Relaxed structures: Fm-3m KCl(100) on Cmc21 BaZnF4(010)

4 cells of KCl(100) on 3 of BaZnF4(010), with [011] along [100]; the film is strained by −2.0% and −4.5% in the plane and +0.8% along its normal. The learned potential PET-MAD placed the film on the substrate, for up to three pairs of terminations. DFT then relaxed up to 6 Å on each side of the interface, with the rest of the substrate held and the rest of the film rigid, and the same atoms of each slab alone.

The interface (18 Ba, 24 Cl, 72 F, 24 K and 18 Zn atoms), relaxed in r2SCAN+rVV10:
156
Lattice="4.2128 0 0 0 17.294 0 0 0 51.2" pbc="T T F"
F 2.104 4.337 6.573
F 2.104 10.102 6.573
F 2.104 15.867 6.573
F 2.106 1.526 7
F 2.106 7.291 7
F 2.106 13.056 7
Ba 4.21 2.943 7.513
Ba 4.21 8.707 7.513
Ba 4.21 14.472 7.513
Zn 2.106 5.641 8.011
Zn 2.106 11.405 8.011
Zn 2.106 17.17 8.011
F 0.001 5.594 8.266
F 0.001 11.359 8.266
F 0.001 17.123 8.266
F 2.108 3.821 9.097
F 2.108 9.586 9.097
F 2.108 15.351 9.097
F 2.107 0.862 9.76
F 2.107 6.627 9.76
F 2.107 12.391 9.76
F 0.001 2.649 10.5
F 0.001 8.413 10.5
F 0.001 14.178 10.5
Zn 2.106 2.677 10.695
Zn 2.106 8.441 10.695
Zn 2.106 14.206 10.695
Ba 0 5.754 11.476
Ba 0 11.519 11.476
Ba 0 17.284 11.476
F 2.106 4.236 11.865
F 2.106 10.001 11.865
F 2.106 15.766 11.865
F 2.106 1.475 12.269
F 2.106 7.24 12.269
F 2.106 13.005 12.269
F 0 4.358 13.697
F 0 10.122 13.697
F 0 15.887 13.697
F 0 1.354 14.101
F 0 7.119 14.101
F 0 12.883 14.101
Ba 2.106 2.872 14.49
Ba 2.106 8.636 14.49
Ba 2.106 14.401 14.49
Zn 0 5.557 15.283
Zn 0 11.321 15.283
Zn 0 17.086 15.283
F 2.106 5.519 15.456
F 2.106 11.284 15.456
F 2.106 17.048 15.456
F 0 3.696 16.165
F 0 9.46 16.165
F 0 15.225 16.165
F 0 0.813 16.964
F 0 6.578 16.964
F 0 12.343 16.964
F 2.106 2.637 17.673
F 2.106 8.401 17.673
F 2.106 14.166 17.673
Zn 0 2.674 17.846
Zn 0 8.439 17.846
Zn 0 14.204 17.846
Ba 2.106 5.754 18.639
Ba 2.106 11.519 18.639
Ba 2.106 17.284 18.639
F 0 4.236 19.028
F 0 10.001 19.028
F 0 15.766 19.028
F 0 1.475 19.433
F 0 7.24 19.433
F 0 13.005 19.433
F 2.106 4.358 20.86
F 2.106 10.122 20.86
F 2.106 15.887 20.86
F 2.106 1.354 21.264
F 2.106 7.119 21.264
F 2.106 12.883 21.264
Ba 0 2.863 21.669
Ba 0 8.622 21.694
Ba 0 14.384 21.708
Zn 2.106 5.561 22.426
Zn 2.106 11.321 22.434
Zn 2.106 17.076 22.429
F 4.212 5.521 22.617
F 4.212 11.29 22.645
F 4.212 17.046 22.616
F 2.106 3.744 23.346
F 2.106 9.507 23.368
F 2.106 15.284 23.428
F 2.105 0.888 24.042
F 2.105 6.664 24.043
F 2.105 12.473 24.026
F 4.211 2.686 24.816
F 4.211 8.429 24.842
F 4.211 14.23 24.923
Zn 2.105 2.709 25.024
Zn 2.105 8.472 25.091
Zn 2.105 14.242 25.158
Ba 4.211 11.509 25.622
Ba 4.211 0.028 25.677
Ba 4.211 5.737 25.652
F 2.104 10.117 26.102
F 2.104 4.282 26.162
F 2.104 15.862 26.252
F 2.104 1.466 26.513
F 2.104 7.162 26.534
F 2.104 12.878 26.554
K 2.102 2.936 28.685
Cl 4.209 0.67 28.845
Cl 4.209 5.199 28.802
Cl 4.209 9.572 28.778
K 2.102 7.428 29.032
K 2.102 11.667 28.988
Cl 4.208 13.728 29.002
K 2.102 15.799 28.957
Cl 2.096 2.949 31.935
K 4.203 0.785 32.009
K 4.202 5.095 32.01
K 4.203 9.451 32.035
Cl 2.096 7.275 32.08
Cl 2.096 11.587 32.08
K 4.203 13.759 32.086
Cl 2.096 15.922 32.069
Cl 4.201 0.784 35.181
K 2.095 2.946 35.181
Cl 4.201 5.108 35.181
K 2.095 7.27 35.181
Cl 4.201 9.431 35.181
K 2.095 11.593 35.181
Cl 4.201 13.755 35.181
K 2.095 15.917 35.181
K 4.201 0.784 38.325
Cl 2.095 2.946 38.325
K 4.201 5.108 38.325
Cl 2.095 7.27 38.325
K 4.201 9.431 38.325
Cl 2.095 11.593 38.325
K 4.201 13.755 38.325
Cl 2.095 15.917 38.325
Cl 4.206 0.789 41.468
K 2.101 2.951 41.468
Cl 4.206 5.112 41.468
K 2.101 7.274 41.468
Cl 4.206 9.436 41.468
K 2.101 11.598 41.468
Cl 4.206 13.759 41.468
K 2.101 15.921 41.468
K 4.202 0.787 44.587
Cl 2.094 2.949 44.61
K 4.202 5.11 44.587
Cl 2.094 7.272 44.61
K 4.202 9.434 44.587
Cl 2.094 11.596 44.61
K 4.202 13.757 44.587
Cl 2.094 15.919 44.61

The strained slab of Fm-3m KCl(100) alone (24 Cl and 24 K atoms), relaxed in r2SCAN+rVV10:
48
Lattice="4.2128 0 0 0 17.294 0 0 0 28.8" pbc="T T F"
Cl 4.19 0.774 6.543
Cl 4.19 13.746 6.547
K 2.085 2.935 6.568
Cl 4.191 5.096 6.552
K 2.085 7.255 6.581
Cl 4.19 9.418 6.552
K 2.086 11.581 6.571
K 2.085 15.91 6.575
K 4.189 0.77 9.684
Cl 2.082 2.929 9.69
K 4.189 5.089 9.686
Cl 2.082 7.251 9.692
K 4.189 9.414 9.684
Cl 2.082 11.578 9.688
K 4.189 13.739 9.687
Cl 2.082 15.903 9.689
Cl 4.188 0.767 12.828
K 2.082 2.929 12.828
Cl 4.188 5.09 12.828
K 2.082 7.252 12.828
Cl 4.188 9.414 12.828
K 2.082 11.576 12.828
Cl 4.188 13.737 12.828
K 2.082 15.899 12.828
K 4.188 0.767 15.972
Cl 2.082 2.929 15.972
K 4.188 5.09 15.972
Cl 2.082 7.252 15.972
K 4.188 9.414 15.972
Cl 2.082 11.576 15.972
K 4.188 13.737 15.972
Cl 2.082 15.899 15.972
Cl 4.193 0.771 19.116
K 2.088 2.933 19.115
Cl 4.193 5.095 19.116
K 2.088 7.257 19.115
Cl 4.193 9.418 19.116
K 2.088 11.58 19.115
Cl 4.193 13.742 19.116
K 2.088 15.904 19.115
K 4.189 0.769 22.234
K 4.189 5.093 22.234
K 4.189 9.416 22.234
K 4.189 13.74 22.234
Cl 2.081 2.931 22.257
Cl 2.081 7.255 22.257
Cl 2.081 11.578 22.257
Cl 2.081 15.902 22.257
